Relaxed structures from a DFT study of these cases:
- Sb in place of one Ir atom 0.6 Å below the Si-terminated IrSi(011) surface; axes b < a < c
- Sb in place of one Ir atom 0.8 Å below the Si-terminated IrSi(011) surface; axes b < a < c
- Sb in place of one Ir atom 3.5 Å below the Si-terminated IrSi(011) surface; axes b < a < c

They can include metastable forms, forms that only their symmetry keeps from distorting, and reference structures, such as a clean host or a free molecule. Many lattices were held, and may come from another functional. Learned potentials proposed many of the starting structures, and made any amorphous part.

A slab (31 Ir, 1 Sb and 32 Si atoms), relaxed in rev-vdW-DF2 with the first 20 atoms held:
64
Lattice="9.0045 0 0 -2.1388 8.7468 0 0 0 24.1" pbc="T T F"
Si 1.628 0.965 5.5
Si 7.384 2.563 5.5
Si 5.061 5.339 5.5
Si 1.812 6.936 5.5
Ir 3.87 0.513 6.288
Ir 8.356 0.492 6.288
Ir 2.784 4.865 6.288
Ir 7.303 4.887 6.288
Ir 0.675 2.987 6.55
Ir 5.194 3.008 6.55
Ir -0.377 7.381 6.55
Ir 4.108 7.36 6.55
Si 6.166 0.937 7.338
Si 2.918 2.535 7.338
Si 0.594 5.311 7.338
Si 6.351 6.908 7.338
Si 2.835 0.018 8.418
Si 8.591 1.615 8.418
Si 6.268 4.391 8.418
Si 3.02 5.989 8.418
Ir 3.998 3.917 9.245
Ir -1.568 8.29 9.235
Ir 2.956 8.307 9.192
Ir -0.479 3.922 9.251
Ir 1.892 2.033 9.478
Ir 6.415 2.064 9.474
Ir 0.849 6.418 9.458
Ir 5.328 6.405 9.46
Si 4.16 1.584 10.22
Si -1.428 5.951 10.226
Si 5.23 8.72 10.246
Si 1.804 4.358 10.287
Si 0.77 0.69 11.344
Si 4.219 5.055 11.347
Si 1.908 7.811 11.311
Si 7.467 3.462 11.365
Ir -0.379 7.347 12.064
Ir 4.114 7.36 12.132
Ir 0.68 2.986 12.189
Ir 5.18 3.016 12.199
Ir 3.099 1.082 12.274
Ir 6.492 5.519 12.337
Ir 7.567 1.111 12.353
Ir 2.027 5.472 12.45
Si 2.985 3.388 13.15
Si 6.436 7.8 13.143
Si 5.302 0.642 13.174
Si -0.251 5.082 13.235
Si -0.33 2.336 14.334
Si 5.731 4.132 14.265
Si 3.201 6.745 14.279
Si 0.033 8.287 14.261
Ir 2.076 1.988 14.817
Ir 6.398 1.959 15.053
Ir 8.913 0.047 15.23
Ir 5.416 6.284 15.208
Ir 4.338 0.088 15.261
Ir 7.868 4.458 15.337
Ir 1.086 6.212 15.304
Si 4.135 2.517 15.823
Si 1.128 3.89 15.76
Si 4.46 8.418 15.822
Si -1.194 6.79 15.934
Sb 3.634 5.123 16.767

A slab (31 Ir, 1 Sb and 32 Si atoms), relaxed in rev-vdW-DF2 with the first 20 atoms held:
64
Lattice="9.0045 0 0 -2.1388 8.7468 0 0 0 24.1" pbc="T T F"
Si 1.628 0.965 5.5
Si 7.384 2.563 5.5
Si 5.061 5.339 5.5
Si 1.812 6.936 5.5
Ir 3.87 0.513 6.288
Ir 8.356 0.492 6.288
Ir 2.784 4.865 6.288
Ir 7.303 4.887 6.288
Ir 0.675 2.987 6.55
Ir 5.194 3.008 6.55
Ir -0.377 7.381 6.55
Ir 4.108 7.36 6.55
Si 6.166 0.937 7.338
Si 2.918 2.535 7.338
Si 0.594 5.311 7.338
Si 6.351 6.908 7.338
Si 2.835 0.018 8.418
Si 8.591 1.615 8.418
Si 6.268 4.391 8.418
Si 3.02 5.989 8.418
Ir -0.483 3.935 9.199
Ir 4.003 3.914 9.228
Ir -1.564 8.298 9.244
Ir 2.945 8.311 9.193
Ir 1.886 2.039 9.475
Ir 6.415 2.058 9.46
Ir 0.861 6.424 9.47
Ir 5.33 6.415 9.474
Si 4.148 1.571 10.233
Si -1.401 5.962 10.22
Si 1.798 4.338 10.296
Si 5.223 8.726 10.301
Si 7.532 3.406 11.329
Si 4.229 5.043 11.33
Si 1.979 7.786 11.349
Si 0.812 0.655 11.364
Ir 5.218 2.969 12.134
Ir -0.323 7.316 12.165
Ir 3.136 1.069 12.333
Ir 0.712 2.953 12.269
Ir 6.529 5.477 12.292
Ir 4.183 7.317 12.251
Ir 7.635 1.064 12.43
Ir 2.077 5.428 12.427
Si 5.343 0.601 13.206
Si 3.045 3.38 13.164
Si -0.267 5 13.21
Si 6.48 7.749 13.179
Si 5.771 4.086 14.158
Si -0.031 8.496 14.292
Si -0.28 2.392 14.419
Si 3.166 6.617 14.374
Ir 2.131 2.128 14.931
Ir 0.89 6.255 14.974
Ir 6.442 1.935 15.055
Ir 5.411 6.241 15.109
Ir 4.339 0.066 15.272
Ir 8.854 0.099 15.255
Ir 7.801 4.471 15.496
Si 1.168 4.078 15.777
Si 4.223 2.413 15.89
Si -1.219 6.865 15.883
Si 4.424 8.322 15.859
Sb 5.582 4.371 17.097

A slab (31 Ir, 1 Sb and 32 Si atoms), relaxed in rev-vdW-DF2 with the first 20 atoms held:
64
Lattice="9.0045 0 0 -2.1388 8.7468 0 0 0 24.1" pbc="T T F"
Si 1.628 0.965 5.5
Si 7.384 2.563 5.5
Si 5.061 5.339 5.5
Si 1.812 6.936 5.5
Ir 3.87 0.513 6.288
Ir 8.356 0.492 6.288
Ir 2.784 4.865 6.288
Ir 7.303 4.887 6.288
Ir 0.675 2.987 6.55
Ir 5.194 3.008 6.55
Ir -0.377 7.381 6.55
Ir 4.108 7.36 6.55
Si 6.166 0.937 7.338
Si 2.918 2.535 7.338
Si 0.594 5.311 7.338
Si 6.351 6.908 7.338
Si 2.835 0.018 8.418
Si 8.591 1.615 8.418
Si 6.268 4.391 8.418
Si 3.02 5.989 8.418
Ir -0.491 3.928 9.249
Ir 3.999 3.913 9.243
Ir -1.563 8.276 9.236
Ir 2.951 8.302 9.24
Ir 5.326 6.398 9.44
Ir 1.897 2.022 9.452
Ir 6.404 2.063 9.471
Ir 0.836 6.421 9.478
Si 1.803 4.336 10.228
Si 5.255 8.724 10.213
Si 4.138 1.595 10.254
Si -1.453 5.956 10.264
Si 0.775 0.673 11.348
Si 1.846 7.828 11.329
Si 7.434 3.466 11.359
Si 4.222 5.035 11.354
Ir 4.12 7.387 12.017
Ir 0.692 3.013 12.07
Ir 5.18 2.997 12.215
Ir -0.39 7.357 12.155
Ir 7.589 1.12 12.314
Ir 2.003 5.528 12.345
Ir 3.075 1.122 12.358
Ir 6.482 5.491 12.393
Si 5.326 0.63 13.098
Si -0.232 5.066 13.132
Si 2.93 3.442 13.218
Si 6.366 7.78 13.208
Si -0.309 2.352 14.248
Si 3.2 6.76 14.207
Si -0.031 8.446 14.246
Si 5.437 4.126 14.354
Ir 6.377 1.903 14.92
Ir 2.029 2.006 15.067
Ir 7.762 4.533 15.144
Ir 4.269 0.03 15.216
Ir 5.458 6.382 15.179
Ir 8.961 0.078 15.279
Ir 3.142 4.612 15.353
Si 0.889 3.927 15.814
Si 4.455 8.416 15.796
Si 4.233 2.455 15.871
Si -1.245 6.713 16.007
Sb 1.528 6.715 16.74

A slab (31 Ir, 1 Sb and 32 Si atoms), relaxed in rev-vdW-DF2 with the first 20 atoms held:
64
Lattice="9.0045 0 0 -2.1388 8.7468 0 0 0 24.1" pbc="T T F"
Si 1.628 0.965 5.5
Si 7.384 2.563 5.5
Si 5.061 5.339 5.5
Si 1.812 6.936 5.5
Ir 3.87 0.513 6.288
Ir 8.356 0.492 6.288
Ir 2.784 4.865 6.288
Ir 7.303 4.887 6.288
Ir 0.675 2.987 6.55
Ir 5.194 3.008 6.55
Ir -0.377 7.381 6.55
Ir 4.108 7.36 6.55
Si 6.166 0.937 7.338
Si 2.918 2.535 7.338
Si 0.594 5.311 7.338
Si 6.351 6.908 7.338
Si 2.835 0.018 8.418
Si 8.591 1.615 8.418
Si 6.268 4.391 8.418
Si 3.02 5.989 8.418
Ir -0.488 3.939 9.188
Ir -1.562 8.287 9.248
Ir 2.954 8.31 9.209
Ir 4.006 3.926 9.258
Ir 6.426 2.055 9.442
Ir 1.892 2.044 9.469
Ir 0.863 6.421 9.464
Ir 5.32 6.418 9.485
Si 4.165 1.587 10.209
Si -1.413 5.949 10.208
Si 1.788 4.349 10.293
Si 5.23 8.741 10.319
Si 0.805 0.685 11.343
Si 7.55 3.418 11.337
Si 1.976 7.793 11.345
Si 4.243 5.053 11.369
Ir 5.251 2.951 12.115
Ir -0.319 7.335 12.087
Ir 0.756 2.979 12.208
Ir 3.111 1.116 12.293
Ir 6.548 5.454 12.293
Ir 4.176 7.345 12.266
Ir 7.674 1.078 12.467
Ir 2.048 5.497 12.461
Si 3.053 3.394 13.13
Si 6.498 7.719 13.119
Si 5.319 0.645 13.196
Si -0.226 5.069 13.171
Si 0.062 8.459 14.157
Si -0.3 2.476 14.35
Si 5.566 4.104 14.254
Si 2.951 6.813 14.424
Ir 5.409 6.437 14.925
Ir 6.428 1.905 14.998
Ir 1.998 2.035 15.075
Ir 8.936 0.158 15.151
Ir 3.258 4.552 15.167
Ir 7.805 4.597 15.248
Ir 4.228 0.109 15.406
Si 1.017 4.137 15.794
Si 4.314 2.548 15.863
Si 4.437 8.399 15.855
Si -1.479 6.758 16.045
Sb 2.038 0.119 17.085

A slab (31 Ir, 1 Sb and 32 Si atoms), relaxed in rev-vdW-DF2 with the first 20 atoms held:
64
Lattice="9.0045 0 0 -2.1388 8.7468 0 0 0 24.1" pbc="T T F"
Si 1.628 0.965 5.5
Si 7.384 2.563 5.5
Si 5.061 5.339 5.5
Si 1.812 6.936 5.5
Ir 3.87 0.513 6.288
Ir 8.356 0.492 6.288
Ir 2.784 4.865 6.288
Ir 7.303 4.887 6.288
Ir 0.675 2.987 6.55
Ir 5.194 3.008 6.55
Ir -0.377 7.381 6.55
Ir 4.108 7.36 6.55
Si 6.166 0.937 7.338
Si 2.918 2.535 7.338
Si 0.594 5.311 7.338
Si 6.351 6.908 7.338
Si 2.835 0.018 8.418
Si 8.591 1.615 8.418
Si 6.268 4.391 8.418
Si 3.02 5.989 8.418
Ir -0.489 3.923 9.215
Ir 4.009 3.94 9.219
Ir -1.569 8.279 9.173
Ir 2.926 8.316 9.203
Ir 1.899 2.038 9.483
Ir 6.461 2.035 9.498
Ir 0.83 6.405 9.475
Ir 5.315 6.418 9.463
Si 4.2 1.652 10.098
Si 1.803 4.324 10.33
Si -1.442 5.925 10.322
Si 5.223 8.686 10.309
Si 0.779 0.462 11.299
Si 2.217 7.434 11.269
Si 7.745 3.343 11.417
Si 4.46 4.897 11.379
Ir 5.392 2.841 12.319
Ir -0.086 7.331 12.276
Ir 7.766 0.996 12.442
Ir 0.982 2.759 12.353
Ir 4.346 7.178 12.367
Sb 3.157 1.05 12.502
Ir 2.166 5.348 12.473
Ir 6.813 5.347 12.511
Si 6.681 7.675 13.324
Si 3.316 3.554 13.435
Si -0.024 4.865 13.372
Si 5.721 0.455 13.501
Si -0.022 2.147 14.508
Si 5.841 3.816 14.515
Si 3.413 6.526 14.535
Si 0.193 8.098 14.621
Ir 2.353 1.79 14.999
Ir 5.745 6.149 15.18
Ir 6.761 1.656 15.319
Ir 1.18 6.027 15.288
Ir -1.984 8.645 15.449
Ir -0.945 4.194 15.46
Ir 2.434 8.597 15.467
Ir 3.617 4.3 15.591
Si 4.561 2.187 16.043
Si 1.324 3.733 16.032
Si -1.047 6.517 16.078
Si 4.728 8.113 16.065

A slab (31 Ir, 1 Sb and 32 Si atoms), relaxed in rev-vdW-DF2 with the first 20 atoms held:
64
Lattice="9.0045 0 0 -2.1388 8.7468 0 0 0 24.1" pbc="T T F"
Si 1.628 0.965 5.5
Si 7.384 2.563 5.5
Si 5.061 5.339 5.5
Si 1.812 6.936 5.5
Ir 3.87 0.513 6.288
Ir 8.356 0.492 6.288
Ir 2.784 4.865 6.288
Ir 7.303 4.887 6.288
Ir 0.675 2.987 6.55
Ir 5.194 3.008 6.55
Ir -0.377 7.381 6.55
Ir 4.108 7.36 6.55
Si 6.166 0.937 7.338
Si 2.918 2.535 7.338
Si 0.594 5.311 7.338
Si 6.351 6.908 7.338
Si 2.835 0.018 8.418
Si 8.591 1.615 8.418
Si 6.268 4.391 8.418
Si 3.02 5.989 8.418
Ir -0.477 3.92 9.213
Ir -1.555 8.286 9.245
Ir 4.013 3.953 9.292
Ir 2.916 8.343 9.263
Ir 6.419 2.048 9.444
Ir 0.832 6.417 9.381
Ir 1.921 2.063 9.498
Ir 5.308 6.445 9.474
Si 7.534 5.885 10.207
Si 7.386 0.01 10.343
Si 4.146 1.622 10.307
Si 1.802 4.393 10.372
Si 0.894 0.715 11.295
Si 2.018 7.508 11.272
Si 7.569 3.37 11.35
Si 4.294 5.039 11.412
Ir -0.311 7.287 11.826
Ir 5.217 2.8 12.106
Ir 0.834 2.946 12.247
Ir 6.597 5.377 12.38
Ir 4.164 7.367 12.353
Ir 7.78 1.056 12.496
Ir 2.146 5.417 12.607
Si 3.12 3.224 13.23
Si 6.538 7.686 13.188
Si -0.145 5.034 13.29
Si 5.531 0.761 13.36
Sb 0.342 8.51 13.94
Si 5.726 4.011 14.315
Si -0.072 2.414 14.427
Si 3.283 6.775 14.522
Ir 5.621 6.377 15.036
Ir 6.69 1.9 15.229
Ir 0.086 0.115 15.296
Ir 2.182 2.002 15.306
Ir 3.472 4.463 15.257
Ir -1.06 4.438 15.375
Ir 1.072 6.309 15.357
Ir 4.552 0.112 15.551
Si 4.541 2.521 15.98
Si 1.191 4.023 16.045
Si -1.198 6.737 15.964
Si 4.7 8.353 16.026
Si 0.171 8.686 16.746
